Relaxed structures: amorphous Ta59Zr28Hf13 oxide

A learned potential made each cell by melting and quenching, and DFT then relaxed it at 0 K.

A cell of the glass, with its volume free (Hf4O69Ta18Zr8), relaxed in r2SCAN+rVV10:
99
Lattice="10.8924 0 0 0 10.8924 0 0 0 10.8924" pbc="T T T"
Zr 3.018 3.131 0.243
Ta 4.213 9.571 0.239
O 7.486 1.283 0.347
Ta 0.91 10.826 0.524
O 0.14 9.054 0.655
O 2.387 1.281 0.754
O 0.547 6.162 0.911
O 6.032 8.903 0.914
O 4.944 2.697 1.02
O 10.203 0.772 1.054
O 9.415 3.402 1.16
O 3.094 8.171 1.248
Zr 2.617 6.118 1.339
O 9.194 7.226 1.446
Ta 7.193 7.388 1.44
Hf 5.999 4.425 1.56
Ta 9.747 5.198 1.62
Ta 8.725 1.715 1.829
O 2.629 4.212 1.89
O 7.805 5.406 1.923
O 5.591 6.436 2.074
O 4.201 10.346 2.096
O 1.642 10.325 2.296
O 7.596 0.203 2.722
O 7.118 2.966 2.67
O 1.099 2.233 2.755
Zr 2.762 1.084 3.018
O 7.33 8.315 3.019
Zr 6 9.881 3.068
O 10.615 4.712 3.195
O 3.025 6.643 3.218
Hf 2.801 8.787 3.214
O 5.177 4.394 3.493
O 9.442 1.654 3.577
O 4.846 1.471 3.737
Hf 4.851 6.353 4.14
O 4.704 8.47 4.082
Ta 0.894 3.409 4.217
Ta 5.999 2.78 4.293
O 1.207 8.292 4.275
O 2.972 10.474 4.428
Hf 8.476 0.201 4.645
O 9.795 9.624 4.685
O 2.31 2.054 4.879
O 1.855 4.859 4.995
O 6.579 10.216 5.016
O 6.537 6.825 5.167
O 7.417 1.975 5.322
O 9.864 6.996 5.628
O 10.695 3.129 5.676
O 8.279 4.653 5.73
Ta 0.065 8.574 5.697
O 5.478 3.671 5.946
O 3.923 6.254 5.874
Ta 8.124 6.478 6.146
Zr 2.8 0.418 6.232
O 9.474 0.838 6.308
Zr 5.723 8.916 6.509
Zr 8.886 2.875 6.569
O 1.077 10.138 6.631
Ta 2.298 5.717 6.652
O 7.813 8.483 6.652
O 1.539 7.493 6.805
O 4.408 1.367 6.884
O 3.705 9.485 7.104
O 2.958 3.872 7.419
O 1.571 1.457 7.541
O 0.627 4.967 7.531
O 10.028 9.249 7.535
Ta 4.844 3.016 7.628
O 5.577 7.306 7.745
Ta 10.665 0.317 7.814
O 8.105 6.307 8.025
O 6.409 9.862 8.147
O 10.301 2.335 8.184
Ta 1.081 3.279 8.163
O 8.339 3.717 8.31
Ta 8.223 9.341 8.398
O 6.362 2.094 8.478
O 5.728 4.754 8.496
O 3.118 6.387 8.46
Zr 2.564 8.437 8.513
O 8.839 0.151 8.735
Ta 4.96 6.34 9.212
Ta 7.826 5.028 9.444
O 0.815 7.696 9.372
O 4.172 2.728 9.49
O 0.439 0.102 9.558
O 4.312 8.174 9.786
O 1.415 3.539 9.949
O 8.741 8.33 9.955
O 2.529 9.846 10.189
Ta 5.975 1.896 10.328
O 5.029 0.238 10.425
O 9.397 5.567 10.393
O 6.584 6.473 10.429
O 6.869 3.801 10.673
Ta 10.394 7.568 10.657
O 4.042 5.347 10.891

A cell of the glass, with its volume free (Hf4O71Ta18Zr9), relaxed in r2SCAN+rVV10:
102
Lattice="10.9275 0 0 0 10.9275 0 0 0 10.9275" pbc="T T T"
O 7.362 9.032 0.024
O 6.799 5.672 0.135
O 2.538 7.19 0.195
O 1.665 9.68 0.221
O 9.102 4.123 0.406
Zr 9.931 2.146 0.543
O 4.483 4.704 0.544
O 8.501 0.626 0.681
Ta 6.568 7.584 0.925
O 10.008 9.1 0.999
O 3.969 9.624 1.005
Zr 4.564 2.526 1.122
Ta 2.774 5.433 1.213
O 0.449 0.864 1.366
O 8.393 7.041 1.495
O 5.611 0.552 1.583
O 6.57 3.048 1.621
Ta 10.29 7.071 1.688
O 2.938 3.626 1.999
Hf 7.775 4.784 2.038
O 1.065 5.81 2.145
Hf 7.357 1.127 2.342
O 5.763 8.57 2.31
Zr 0.566 10.005 2.356
O 3.711 6.411 2.545
O 9.109 2.269 2.629
O 6.301 6.13 2.559
O 3.738 1.427 2.73
O 9.693 5.448 2.711
Ta 4.279 10.414 2.699
O 2.393 10.31 2.969
O 0.557 3.053 3.065
O 0.107 8.167 3.152
O 7.867 10.272 3.35
Ta 5.072 7.054 3.745
O 10.472 0.06 3.799
Zr 2.565 2.711 3.881
Ta 0.4 4.95 3.872
O 7.628 4.361 3.993
O 3.975 8.67 3.969
O 6.6 1.626 4.119
Ta 10.277 1.89 4.205
O 2.157 4.582 4.461
O 6.647 7.98 4.685
O 4.77 10.786 4.652
Ta 7.759 9.376 4.948
O 10.069 3.9 4.97
O 0.206 6.375 5.041
O 1.161 1.777 5.108
O 4.094 2.554 5.237
O 4.661 6.214 5.366
O 9.02 1.779 5.648
O 1.615 9.989 5.618
Ta 5.631 1.648 5.679
Zr 0.478 8.196 5.68
Ta 3.543 9.555 5.718
Ta 8.235 4.167 5.76
O 9.3 8.583 5.761
O 2.482 7.773 5.967
O 6.924 10.607 6.135
O 6.628 3.181 6.247
O 8.358 5.952 6.372
O 3.537 0.247 6.794
Zr 1.444 0.767 6.911
O 4.727 8.715 6.941
Hf 3.717 6.662 7.138
O 10.554 10.862 7.12
O 9.002 3.572 7.505
O 10.91 7.428 7.544
O 7.277 8.446 7.606
O 5.745 1.043 7.684
O 0.309 2.31 7.734
Ta 8.913 7.416 7.66
Zr 9.395 1.407 7.754
O 2.218 5.454 7.827
O 2.89 2.513 7.953
Ta 6.339 10.064 8.019
O 4.941 5.742 8.486
O 2.752 7.931 8.699
O 2.109 0.121 8.834
Hf 1.462 3.66 8.77
O 7.872 10.816 8.844
Zr 4.043 1.203 8.86
O 10.779 4.917 8.927
O 8.507 6.21 9
O 7.089 3.94 9.084
O 9.403 8.683 9.114
Ta 8.956 4.327 9.335
Zr 1.214 6.628 9.329
O 4.835 10.052 9.277
O 9.172 2.364 9.6
O 10.463 0.248 9.934
O 4.953 2.806 9.941
Ta 5.609 4.715 9.859
O 0.856 2.5 10.402
O 2.019 4.913 10.369
Ta 3.525 8.683 10.398
Ta 9.042 9.916 10.458
Ta 1.444 0.555 10.57
O 5.064 7.607 10.612
O 3.261 1.223 10.88
O 10.823 6.819 10.871

A cell of the glass, with its volume free (Hf4O71Ta18Zr9), relaxed in r2SCAN+rVV10:
102
Lattice="11.041 0 0 0 11.041 0 0 0 11.041" pbc="T T T"
Ta 4.992 3.366 0.059
O 7.265 1.451 0.336
O 10.295 1.692 0.285
O 1.74 5.07 0.634
O 3.228 2.568 0.73
O 1.593 0.62 0.793
O 2.079 8.254 0.815
Zr 7.027 10.437 1.016
Ta 0.209 8.027 1.067
O 7.121 8.344 1.315
O 8.973 10.408 1.34
O 5.994 5.822 1.429
Ta 3.769 8.826 1.395
O 4.979 10.335 1.44
Ta 10.581 0.271 1.452
Ta 7.69 6.613 1.621
O 5.73 3.227 1.751
Zr 7.611 2.477 2.136
O 9.606 7.408 2.066
Ta 2.192 1.896 2.172
O 8.454 4.365 2.328
Ta 1.66 5.14 2.411
O 4.355 7.619 2.598
O 0.176 9.387 2.609
O 6.668 0.568 2.748
O 1.079 3.338 2.685
O 0.844 6.837 2.677
O 9.457 1.422 2.793
O 3.423 5.149 2.77
O 2.988 9.994 2.792
O 0.713 0.784 3.079
O 3.624 1.658 3.269
Hf 5.218 5.941 3.358
Hf 4.854 0.034 3.494
O 7.249 6.328 3.596
Ta 10.306 7.821 3.996
O 7.199 2.967 4.091
O 8.806 8.912 4.144
Zr 1.472 10.166 4.241
Zr 8.474 4.693 4.409
O 9.99 6.049 4.46
O 5.258 9.403 4.509
Ta 10.162 1.464 4.616
O 4.843 4.463 4.751
O 9.808 3.26 4.943
O 1.059 8.281 4.867
O 10.74 10.584 5.191
O 3.039 10.972 5.22
O 5.466 0.974 5.306
O 4.84 6.832 5.312
O 0.939 1.745 5.382
O 1.97 4.278 5.365
O 8.611 0.788 5.481
Zr 5.928 2.995 5.596
Zr 8.837 9.873 5.953
O 7.198 4.682 6.132
Ta 5.33 8.481 6.112
Hf 3.543 5.255 6.227
O 10.091 8.044 6.165
O 3.857 2.649 6.298
O 2.443 6.9 6.436
O 7.087 8.904 6.51
Ta 1.764 2.865 6.646
Ta 4.054 0.67 6.661
Ta 0.776 7.575 6.903
O 4.126 9.707 7.042
O 6.527 2.756 7.596
O 0.124 2.827 7.653
O 4.972 5.188 7.71
O 2.439 4.347 7.847
O 2.613 1.273 7.859
O 9.375 10.441 7.916
O 5.466 0.409 8.002
O 1.055 9.098 7.985
Ta 6.807 4.655 8.14
O 0.261 6.207 8.111
O 5.106 7.84 8.131
O 8.579 5.373 8.193
O 8.795 1.981 9.036
Ta 10.702 9.874 9.027
O 9.666 8.141 9.139
Zr 4.918 9.712 9.097
O 2.762 6.66 9.213
O 0.457 0.581 9.292
Zr 6.817 1.467 9.31
Ta 10.555 2.484 9.442
O 6.449 6.005 9.504
Ta 9.633 6.272 9.48
Ta 4.634 6.581 9.544
Zr 1.58 5.056 9.59
O 10.487 4.406 9.82
O 1.487 2.932 9.911
O 6.547 3.559 9.916
Hf 2.578 1.22 10.034
O 4.666 1.812 9.992
O 3.308 10.367 9.958
O 6.603 10.424 10.013
O 4.082 4.877 10.461
O 0.149 6.762 10.722
O 4.679 8.116 10.731
O 8.548 6.15 10.995
O 10.886 9.668 11.027

A cell of the glass, with its volume free (Hf4O69Ta18Zr8), relaxed in r2SCAN+rVV10:
99
Lattice="10.9414 0 0 0 10.9414 0 0 0 10.9414" pbc="T T T"
O 1.563 1.639 0.221
O 8.337 2.116 0.322
O 2.469 7.107 0.496
O 5.508 1.155 0.793
Ta 1.42 3.476 0.848
O 9.739 7.776 0.911
Hf 1.767 10.601 0.981
O 5.135 4.688 1.058
O 8.421 10.77 1.146
O 8.157 4.464 1.161
O 10.833 4.882 1.174
Hf 6.563 3.094 1.329
O 3.691 9.583 1.33
O 10.446 2.572 1.479
O 10.852 10.849 1.84
O 1.315 8.814 1.903
Ta 4.729 0.022 2.104
Ta 9.307 1.204 2.176
Ta 2.961 7.7 2.225
O 2.874 0.757 2.333
O 2.476 3.364 2.395
Ta 9.419 5.716 2.42
O 7.768 6.718 2.351
O 4.906 7.257 2.474
O 6.088 9.743 2.465
Hf 10.395 8.865 2.637
O 7.835 2.329 2.864
O 5.511 3.094 3.041
Zr 4.364 4.882 3.037
O 2.658 6.032 2.953
Ta 6.644 8.007 3.083
O 10.499 6.938 3.291
O 8.401 9.053 3.424
O 8.876 4.684 3.794
O 4.664 0.572 3.987
O 9.413 0.708 4.024
Zr 2.832 1.995 4.047
O 2.724 8.717 3.951
O 5.949 5.232 4.303
O 10.693 9.522 4.478
Zr 7.227 3.534 4.558
O 0.955 1.851 4.677
O 3.59 3.806 4.713
O 6.429 7.821 4.865
Ta 8.953 9.802 5.198
O 3.818 6.886 5.525
O 7.001 10.491 5.492
O 8.926 2.856 5.568
Ta 10.284 1.671 5.741
O 6.188 2.201 5.717
Ta 5.431 0.504 5.809
Ta 2.758 8.324 5.778
O 3.546 1.708 6.021
Zr 5.7 6.292 6.108
O 0.935 7.733 6.246
O 3.915 9.849 6.178
O 9.2 8.267 6.262
O 1.776 4.461 6.371
O 9.597 0.095 6.533
O 7.265 4.9 6.539
Ta 3.402 3.544 6.737
O 9.926 5.383 7.139
O 4.477 5.026 7.157
Ta 10.415 7.251 7.339
O 10.89 2.317 7.431
O 5.926 7.707 7.548
O 1.739 0.095 7.71
O 5.147 0.462 7.753
Zr 0.608 4.287 7.939
O 2.864 8.282 7.919
O 2.241 3.006 8.298
Ta 8.063 5.128 8.253
O 8.472 7.046 8.272
Zr 3.453 10.203 8.281
O 4.637 2.99 8.448
O 1.085 6.137 8.538
Zr 1.179 1.391 9.025
O 8.663 3.488 9.02
O 10.69 8.086 9.072
O 7.083 0.842 9.237
O 6.43 5.475 9.159
Ta 5.64 7.658 9.366
Ta 5.279 1.507 9.459
O 4.116 6.571 9.65
Zr 1.917 7.648 9.619
O 4.902 9.315 9.63
O 8.555 9.453 9.65
O 3.533 0.818 9.748
O 10.251 0.789 9.687
O 0.262 3.497 9.952
Hf 4.635 4.594 9.967
O 9.248 5.624 10.065
O 1.871 9.698 10.1
Ta 8.562 0.286 10.203
Ta 8.948 7.647 10.181
O 6.022 3.1 10.318
O 7.082 7.574 10.641
O 2.765 4.205 10.724
Ta 9.44 3.748 10.825

A cell of the glass, with its volume free (Hf4O71Ta18Zr9), relaxed in r2SCAN+rVV10:
102
Lattice="10.8816 0 0 0 10.8816 0 0 0 10.8816" pbc="T T T"
O 10.099 4.951 0.074
O 6.01 8.343 0.128
Ta 9.463 0.382 0.246
O 7.524 0.885 0.157
O 1.331 2.547 0.283
Ta 2.962 0.801 0.398
O 4.579 10.819 0.358
O 3.472 4.37 0.588
Zr 1.237 8.94 0.601
Zr 5.398 4.562 0.77
O 7.32 5.775 0.797
O 0.706 6.934 0.788
Zr 7.875 7.76 0.913
O 10.391 9.818 1.007
O 7.564 3.246 1.089
O 10.37 1.448 1.523
Ta 8.828 4.767 1.492
O 2.082 10.46 1.802
O 2.99 2.041 1.939
Ta 0.833 2.729 2.122
O 9.4 6.537 2.08
O 1.115 4.586 2.217
O 5.383 2.768 2.271
O 7.939 9.06 2.435
O 5.456 5.5 2.585
O 9.913 3.534 2.75
Ta 0.582 6.486 2.69
O 0.761 8.408 2.881
O 7.795 0.909 2.95
O 2.452 6.535 3.045
Ta 7.175 2.655 3.084
O 4.687 7.885 3.23
O 7.857 4.514 3.35
O 4.134 0.212 3.645
Ta 3.975 2.214 3.653
Ta 4.062 5.926 3.677
Zr 1.232 10.245 3.714
O 10.201 10.744 3.665
O 1.534 1.661 3.776
O 3.539 4.078 3.801
Ta 8.445 10.103 3.929
Ta 4.662 9.371 4.273
O 10.674 5.995 4.368
O 5.822 2.189 4.515
O 6.541 9.509 4.651
O 9.262 8.663 4.84
O 2.759 9.049 4.823
O 8.16 2.677 4.944
Hf 9.461 4.34 4.869
O 0.336 3.338 5.386
O 3.331 2.208 5.595
O 4.175 6.096 5.593
O 1.091 0.007 5.717
O 7.951 0.154 5.801
O 8.642 5.998 5.84
Ta 1.417 1.872 5.852
Zr 10.146 7.415 6.048
O 4.802 8.709 6.132
Ta 6.995 1.798 6.226
O 1.329 7.222 6.159
Ta 2.928 8.016 6.592
O 5.551 0.552 6.712
Zr 6.627 9.508 6.842
O 5.683 3.264 6.946
O 9.23 4.016 6.935
Hf 4.74 5.134 7.273
O 8.182 8.025 7.345
O 10.78 1.525 7.371
O 10.46 9.189 7.37
O 2.314 1.266 7.628
O 2.412 9.312 7.748
O 6.332 6.036 7.825
Zr 4.255 1.922 7.896
O 7.899 1.987 7.911
Zr 8.254 5.737 7.9
O 10.289 6.391 7.998
O 3.769 6.923 8.019
Hf 0.916 10.632 8.115
O 3.446 3.89 8.161
Ta 9.91 2.922 8.333
O 7.693 10.18 8.464
O 5.363 9.141 8.644
Ta 9.177 8.894 8.84
O 0.517 3.84 8.865
O 5.835 1.195 9.175
O 8.289 4.114 9.191
O 10.124 10.681 9.376
O 1.86 5.83 9.616
O 0.169 8.282 9.703
O 3.447 1.993 9.84
Ta 7.278 2.452 9.796
Ta 0.119 6.297 9.827
O 8.71 7.179 9.811
Ta 4.521 7.697 9.759
O 5.824 3.569 9.927
Hf 2.377 3.846 9.942
O 9.403 2.114 10.036
O 1.764 10.663 10.104
Zr 6.314 10.273 10.16
O 5.006 6.025 10.253
O 3.1 8.256 10.745
O 8.304 9.491 10.685

A cell of the glass, with its volume free (Hf4O69Ta18Zr8), relaxed in r2SCAN+rVV10:
99
Lattice="10.8283 0 0 0 10.8283 0 0 0 10.8283" pbc="T T T"
O 5.528 3.958 0.246
O 1.908 6.038 0.345
O 10.412 3.735 0.366
Zr 2.836 10.118 0.449
O 8.085 3.158 0.607
Zr 1.043 2.192 0.748
O 10.236 6.194 0.691
O 8.26 9.823 0.739
O 7.641 5.817 0.808
Ta 6.188 10.226 0.765
O 6.804 1.116 0.98
Zr 8.47 7.754 1.035
O 1.118 0.145 1.282
O 6.525 8.196 1.391
Hf 9.916 10.786 1.364
Ta 1.129 7.364 1.498
O 4.485 9.599 1.556
Hf 9.043 4.541 1.749
O 10.365 8.628 1.695
Zr 6.228 2.801 1.861
O 2.289 8.678 1.957
O 10.135 1.871 2.087
O 4.5 1.522 2.157
O 1.944 2.593 2.53
O 4.2 6.628 2.718
O 6.468 10.281 2.872
O 7.541 4.056 2.978
O 10.556 4.523 3.061
Zr 5.346 8.311 3.11
O 4.578 3.8 3.162
O 8.68 7.488 3.283
O 0.752 6.885 3.364
O 10.068 10.526 3.416
Ta 3.53 2.069 3.604
O 6.789 1.86 3.832
Zr 0.209 1.63 3.881
Zr 10.428 8.578 3.873
O 2.185 0.633 4.04
O 6.217 6.611 4.064
Ta 4.512 5.478 4.154
O 3.764 8.722 4.439
Ta 6.478 0.106 4.635
Ta 0.812 4.931 4.552
O 2.657 5.329 4.553
O 4.553 0.431 4.696
O 9.549 2.718 4.762
O 6.562 8.941 4.877
O 1.209 3.113 4.99
Hf 7.672 3.44 5.019
Ta 7.77 7.181 5.102
O 8.302 5.425 5.207
O 1.06 9.268 5.221
Ta 2.842 10.055 5.231
O 3.776 2.747 5.447
O 5.787 4.342 5.425
O 8.182 0.294 5.637
O 9.344 8.438 5.597
O 0.153 0.869 5.793
O 4.477 6.365 6.003
O 0.003 4.965 6.189
O 6.373 2.134 6.39
Hf 10.573 2.841 6.706
Zr 10.169 10.138 6.674
Ta 4.888 3.314 6.825
O 8.487 2.986 6.968
O 7.235 7.19 7.014
O 3.348 10.255 7.026
O 6.135 10.775 7.311
Ta 7.769 1.116 7.429
O 1.426 2.008 7.66
O 3.322 3.998 7.798
Ta 4.856 6.618 7.773
O 5.241 8.497 7.84
O 9.708 1.139 7.867
O 0.681 9.204 7.855
O 8.449 9.807 7.885
O 4.351 1.671 8.185
O 5.662 4.781 8.169
O 3.111 6.846 8.379
Ta 7.363 8.39 8.546
Ta 4.714 10.381 8.499
Ta 2.687 2.51 8.81
O 10.522 3.694 8.756
O 0.49 6.477 8.824
Ta 1.654 8.049 8.887
O 7.491 1.727 9.22
O 8.178 4.474 9.279
O 3.179 9.278 9.401
O 6.061 6.829 9.499
Ta 9.062 2.711 9.747
O 6.373 9.613 9.68
O 8.551 7.728 9.781
Ta 0.512 5.132 10.133
Ta 6.639 5.089 10.087
O 1.903 3.697 10.208
O 2.377 1.215 10.29
O 4.668 0.182 10.384
O 10.113 1.261 10.521
O 1.112 8.557 10.596
